Relaxed structures: Fm-3m KBr(110) on Immm CsS(011)

3 cells of KBr(110) on 3 of CsS(011), with [001] along [11-1]; the film is strained by +1.3% and −3.7% in the plane and −0.3% along its normal. The learned potential PET-MAD placed the film on the substrate, for up to three pairs of terminations. DFT then relaxed up to 6 Å on each side of the interface, with the rest of the substrate held and the rest of the film rigid, and the same atoms of each slab alone.

The interface (24 Br, 24 Cs, 24 K and 24 S atoms), relaxed in r2SCAN+rVV10:
96
Lattice="2.5659 5.7597 0 -12.8294 5.7597 0 0 0 51.84" pbc="T T F"
Cs -5.136 2.55 6.799
Cs -0.004 2.55 6.799
Cs -7.702 8.31 6.799
S -10.271 6.061 7.302
S -5.139 6.061 7.302
S -0.007 6.061 7.302
S -2.573 1.634 8.948
S -10.27 7.394 8.948
S -5.139 7.394 8.948
Cs -7.705 5.11 9.45
Cs -2.573 5.11 9.45
Cs -10.271 10.87 9.45
Cs -2.566 1.47 12.445
Cs -10.264 7.229 12.445
Cs -5.132 7.229 12.445
S -7.698 4.945 12.965
S -2.566 4.945 12.965
S -10.264 10.705 12.965
S 0 0.525 14.589
S -7.698 6.285 14.589
S -2.566 6.285 14.589
Cs -5.132 4.001 15.109
Cs 0 4.001 15.109
Cs -7.698 9.761 15.109
Cs 0 0.376 18.1
Cs -7.698 6.135 18.1
Cs -2.566 6.135 18.1
S -5.132 3.851 18.62
S 0 3.851 18.62
S -7.698 9.611 18.62
S -10.264 5.191 20.244
S -5.132 5.191 20.244
S 0 5.191 20.244
Cs -2.566 2.907 20.764
Cs -10.264 8.667 20.764
Cs -5.132 8.667 20.764
Cs 0.242 5.24 23.686
Cs -10.197 4.883 23.788
Cs -5.208 4.897 23.758
S -2.352 3.05 24.25
S -5.204 8.244 24.232
S -10.246 8.458 24.261
S -2.337 4.518 25.773
S -10.188 9.783 25.907
S -7.831 3.605 26.02
Cs 0.027 1.794 26.341
Cs -7.855 7.073 26.33
Cs -4.791 2.182 26.424
K -1.087 4.939 28.825
K -9.406 9.533 28.932
Br -6.1 4.937 29.005
Br -10.514 6.561 28.972
K -5.013 7.907 28.97
Br -2.274 2.035 29.102
Br -2.956 6.471 31.147
K -4.21 3.576 31.232
Br 1.23 4.408 31.201
K -8.401 5.643 31.206
Br -7.212 8.56 31.198
K 0.037 1.501 31.251
Br -2.086 2.624 33.52
Br -6.363 4.544 33.52
K -0.803 5.504 33.52
Br -10.639 6.464 33.52
K -5.08 7.424 33.52
K -9.356 9.344 33.52
K 0.052 1.664 35.828
K -4.224 3.584 35.828
Br 1.335 4.544 35.828
K -8.501 5.504 35.828
Br -2.941 6.464 35.828
Br -7.218 8.384 35.828
Br -2.086 2.624 38.136
Br -6.363 4.544 38.136
K -0.803 5.504 38.136
Br -10.639 6.464 38.136
K -5.08 7.424 38.136
K -9.356 9.344 38.136
K 0.052 1.664 40.444
K -4.224 3.584 40.444
Br 1.335 4.544 40.444
K -8.501 5.504 40.444
Br -2.941 6.464 40.444
Br -7.218 8.384 40.444
Br -2.086 2.634 42.76
Br -6.363 4.553 42.76
K -0.798 5.506 42.794
Br -10.639 6.473 42.76
K -5.075 7.426 42.794
K -9.351 9.346 42.794
K 0.044 1.666 44.969
K -4.232 3.586 44.969
Br 1.341 4.542 45.03
K -8.509 5.506 44.969
Br -2.936 6.462 45.03
Br -7.212 8.382 45.03

The strained slab of Fm-3m KBr(110) alone (24 Br and 24 K atoms), relaxed in r2SCAN+rVV10:
48
Lattice="2.5659 5.7597 0 -12.8294 5.7597 0 0 0 30.24" pbc="T T F"
Br -2.075 2.653 7.077
Br -6.354 4.536 7.07
K -0.808 5.532 7.141
Br -10.611 6.466 7.064
K -5.102 7.427 7.145
K -9.346 9.354 7.149
K 0.064 1.684 9.303
K -4.217 3.599 9.312
K -8.488 5.508 9.31
Br 1.338 4.569 9.352
Br -2.946 6.481 9.356
Br -7.218 8.395 9.371
Br -2.077 2.638 11.666
Br -6.353 4.557 11.666
K -0.794 5.517 11.666
Br -10.63 6.477 11.666
K -5.07 7.437 11.666
K -9.347 9.357 11.666
K 0.061 1.678 13.974
K -4.215 3.598 13.974
Br 1.344 4.557 13.974
K -8.492 5.517 13.974
Br -2.932 6.477 13.974
Br -7.209 8.397 13.974
Br -2.077 2.638 16.281
Br -6.353 4.557 16.281
K -0.794 5.517 16.281
Br -10.63 6.477 16.281
K -5.07 7.437 16.281
K -9.347 9.357 16.281
K 0.061 1.678 18.589
K -4.215 3.598 18.589
Br 1.344 4.557 18.589
K -8.492 5.517 18.589
Br -2.932 6.477 18.589
Br -7.209 8.397 18.589
Br -2.077 2.647 20.905
Br -6.354 4.567 20.905
K -0.789 5.52 20.939
Br -10.63 6.487 20.905
K -5.065 7.44 20.939
K -9.342 9.36 20.939
K 0.053 1.68 23.115
K -4.223 3.6 23.115
K -8.5 5.52 23.115
Br 1.35 4.556 23.176
Br -2.926 6.476 23.176
Br -7.203 8.396 23.176
